Relaxed structures: Fm-3m NaI(100) on P-4m2 CdZnTe2(100) [zincblende (110)]

4 cells of NaI(100) on 3 of CdZnTe2(100), with [001] along [001]; the film is strained by +4.2% and +0.0% in the plane and −0.6% along its normal. The learned potential PET-MAD placed the film on the substrate, for up to three pairs of terminations. DFT then relaxed up to 6 Å on each side of the interface, with the rest of the substrate held and the rest of the film rigid, and the same atoms of each slab alone.

The interface (15 Cd, 24 I, 24 Na, 30 Te and 15 Zn atoms), relaxed in r2SCAN+rVV10:
108
Lattice="0 6.3806 0 -13.2915 0 0 0 0 53.76" pbc="T T F"
Te -8.863 1.645 7.111
Te -4.432 1.645 7.111
Te -0.002 1.645 7.111
Zn -11.079 2.778 7.899
Zn -6.649 2.778 7.899
Zn -2.219 2.778 7.899
Cd -13.29 0.088 9.454
Cd -8.86 0.088 9.454
Cd -4.429 0.088 9.454
Te -11.077 4.718 9.624
Te -6.646 4.718 9.624
Te -2.216 4.718 9.624
Te -8.861 1.727 11.779
Te -4.431 1.727 11.779
Te 0 1.727 11.779
Zn -11.076 3.19 11.779
Zn -6.646 3.19 11.779
Zn -2.215 3.19 11.779
Cd -8.861 0 13.995
Cd -4.431 0 13.995
Cd 0 0 13.995
Te -11.076 4.653 13.995
Te -6.646 4.653 13.995
Te -2.215 4.653 13.995
Te -8.861 1.727 16.21
Te -4.431 1.727 16.21
Te 0 1.727 16.21
Zn -11.076 3.19 16.21
Zn -6.646 3.19 16.21
Zn -2.215 3.19 16.21
Cd -8.861 0 18.425
Cd -4.431 0 18.425
Cd 0 0 18.425
Te -11.076 4.653 18.425
Te -6.646 4.653 18.425
Te -2.215 4.653 18.425
Te -8.861 1.727 20.64
Te -4.431 1.727 20.64
Te 0 1.727 20.64
Zn -11.076 3.19 20.64
Zn -6.646 3.19 20.64
Zn -2.215 3.19 20.64
Te -6.653 4.67 22.821
Te -2.197 4.66 22.834
Cd -4.421 6.369 22.844
Cd -13.267 0.009 22.85
Cd -8.879 0.01 22.851
Te -11.073 4.628 22.89
Te -8.821 1.749 25.075
Te -4.43 1.725 25.053
Te -0.025 1.738 25.085
Zn -11.069 3.16 25.135
Zn -2.271 3.246 25.07
Zn -6.581 3.269 25.059
Cd -8.843 5.937 26.736
Cd -0.006 5.915 26.736
Cd -4.418 6.226 27.081
Te -6.583 4.507 27.337
Te -11.064 4.471 27.419
Te -2.267 4.492 27.35
I -4.294 0.985 30.034
Na -4.192 4.168 30.525
I -10.852 0.984 30.649
Na -10.856 4.16 30.738
Na -7.601 1.002 30.848
Na -0.794 1.004 30.854
I -0.832 4.184 30.945
I -7.612 4.181 30.995
I -4.221 4.158 33.831
Na -10.86 0.975 33.868
I -7.495 0.978 33.99
Na -4.236 0.966 33.952
I -0.965 0.979 33.976
I -10.883 4.166 33.985
Na -7.571 4.168 34.02
Na -0.89 4.169 33.998
I -10.876 0.974 37.138
Na -7.553 0.974 37.138
I -4.23 0.974 37.138
Na -0.907 0.974 37.138
Na -10.876 4.165 37.138
I -7.553 4.165 37.138
Na -4.23 4.165 37.138
I -0.907 4.165 37.138
Na -10.876 0.974 40.309
I -7.553 0.974 40.309
Na -4.23 0.974 40.309
I -0.907 0.974 40.309
I -10.876 4.165 40.309
Na -7.553 4.165 40.309
I -4.23 4.165 40.309
Na -0.907 4.165 40.309
I -10.873 0.977 43.443
I -4.227 0.977 43.443
I -7.55 4.167 43.443
I -0.904 4.167 43.443
Na -7.535 0.982 43.506
Na -0.889 0.982 43.506
Na -10.858 4.172 43.506
Na -4.212 4.172 43.506
Na -10.865 0.979 46.528
Na -4.219 0.979 46.528
Na -7.542 4.169 46.528
Na -0.897 4.169 46.528
I -7.544 0.976 46.692
I -0.898 0.976 46.692
I -10.867 4.167 46.692
I -4.221 4.167 46.692

The strained slab of Fm-3m NaI(100) alone (24 I and 24 Na atoms), relaxed in r2SCAN+rVV10:
48
Lattice="0 6.3806 0 -13.2915 0 0 0 0 30.24" pbc="T T F"
I -10.871 0.972 7.152
I -4.225 0.972 7.152
I -7.548 4.163 7.152
I -0.903 4.163 7.152
Na -7.548 0.973 7.315
Na -0.902 0.973 7.315
Na -10.871 4.163 7.315
Na -4.225 4.163 7.315
Na -10.875 0.972 10.339
Na -4.229 0.972 10.339
Na -7.552 4.163 10.339
Na -0.907 4.163 10.339
I -7.553 0.973 10.4
I -0.907 0.973 10.4
I -10.875 4.163 10.4
I -4.23 4.163 10.4
I -10.879 0.971 13.535
Na -7.556 0.971 13.535
I -4.233 0.971 13.535
Na -0.91 0.971 13.535
Na -10.879 4.161 13.535
I -7.556 4.161 13.535
Na -4.233 4.161 13.535
I -0.91 4.161 13.535
Na -10.879 0.971 16.705
I -7.556 0.971 16.705
Na -4.233 0.971 16.705
I -0.91 0.971 16.705
I -10.879 4.161 16.705
Na -7.556 4.161 16.705
I -4.233 4.161 16.705
Na -0.91 4.161 16.705
I -10.876 0.973 19.84
I -4.23 0.973 19.84
I -7.553 4.163 19.84
I -0.907 4.163 19.84
Na -7.538 0.978 19.903
Na -0.892 0.978 19.903
Na -10.861 4.168 19.903
Na -4.215 4.168 19.903
Na -10.868 0.975 22.925
Na -4.223 0.975 22.925
Na -7.545 4.165 22.925
Na -0.9 4.165 22.925
I -7.547 0.973 23.089
I -0.901 0.973 23.089
I -10.87 4.163 23.089
I -4.224 4.163 23.089

The interface (15 Cd, 24 I, 24 Na, 30 Te and 15 Zn atoms), relaxed in r2SCAN+rVV10:
108
Lattice="0 6.3806 0 -13.2915 0 0 0 0 53.76" pbc="T T F"
Te -11.08 4.465 7.068
Te -6.65 4.465 7.068
Te -2.219 4.465 7.068
Cd -8.865 5.92 7.787
Cd -4.434 5.92 7.787
Cd -0.004 5.92 7.787
Te -8.864 1.747 9.433
Te -4.434 1.747 9.433
Te -0.003 1.747 9.433
Zn -11.079 3.23 9.373
Zn -6.648 3.23 9.373
Zn -2.218 3.23 9.373
Cd -8.861 0 11.637
Cd -4.431 0 11.637
Cd 0 0 11.637
Te -11.076 4.653 11.637
Te -6.646 4.653 11.637
Te -2.215 4.653 11.637
Te -8.861 1.727 13.852
Te -4.431 1.727 13.852
Te 0 1.727 13.852
Zn -11.076 3.19 13.852
Zn -6.646 3.19 13.852
Zn -2.215 3.19 13.852
Cd -8.861 0 16.067
Cd -4.431 0 16.067
Cd 0 0 16.067
Te -11.076 4.653 16.067
Te -6.646 4.653 16.067
Te -2.215 4.653 16.067
Te -8.861 1.727 18.282
Te -4.431 1.727 18.282
Te 0 1.727 18.282
Zn -11.076 3.19 18.282
Zn -6.646 3.19 18.282
Zn -2.215 3.19 18.282
Cd -8.861 0 20.498
Cd -4.431 0 20.498
Cd 0 0 20.498
Te -11.076 4.653 20.498
Te -6.646 4.653 20.498
Te -2.215 4.653 20.498
Te -8.847 1.694 22.746
Te -0.006 1.719 22.712
Zn -11.062 3.158 22.662
Zn -6.634 3.17 22.684
Zn -2.239 3.166 22.674
Te -4.436 1.674 22.775
Te -11.071 4.704 24.812
Te -6.646 4.669 24.889
Te -2.214 4.684 24.854
Cd -13.289 0.049 24.993
Cd -8.858 0.043 25.064
Cd -4.429 0.025 25.116
Zn -11.079 2.779 26.53
Zn -6.655 2.745 26.642
Zn -2.199 2.757 26.587
Te -13.267 1.612 27.301
Te -8.901 1.634 27.368
Te -4.413 1.649 27.412
I -10.556 4.674 30.536
I -3.871 4.678 30.644
Na -10.503 1.483 30.824
I -7.147 1.53 30.901
Na -3.884 1.479 30.855
Na -7.185 4.724 30.932
Na -0.572 4.722 30.943
I -0.62 1.527 31.036
Na -10.544 4.694 33.906
Na -3.879 4.695 33.92
I -10.522 1.505 33.977
Na -7.199 1.519 34.033
I -3.909 1.506 34.022
I -7.232 4.709 34.023
Na -0.581 1.519 34.089
I -0.556 4.709 34.05
Na -10.54 1.514 37.19
I -7.218 1.514 37.19
Na -3.895 1.514 37.19
I -0.572 1.514 37.19
I -10.54 4.704 37.19
Na -7.218 4.704 37.19
I -3.895 4.704 37.19
Na -0.572 4.704 37.19
I -10.54 1.514 40.361
Na -7.218 1.514 40.361
I -3.895 1.514 40.361
Na -0.572 1.514 40.361
Na -10.54 4.704 40.361
I -7.218 4.704 40.361
Na -3.895 4.704 40.361
I -0.572 4.704 40.361
I -7.214 1.516 43.496
I -0.569 1.516 43.496
I -10.537 4.706 43.496
I -3.891 4.706 43.496
Na -10.522 1.521 43.558
Na -3.876 1.521 43.558
Na -7.199 4.712 43.558
Na -0.553 4.712 43.558
Na -7.207 1.518 46.581
Na -0.561 1.518 46.581
Na -10.53 4.708 46.581
Na -3.884 4.708 46.581
I -10.531 1.516 46.744
I -3.885 1.516 46.744
I -7.208 4.706 46.744
I -0.562 4.706 46.744
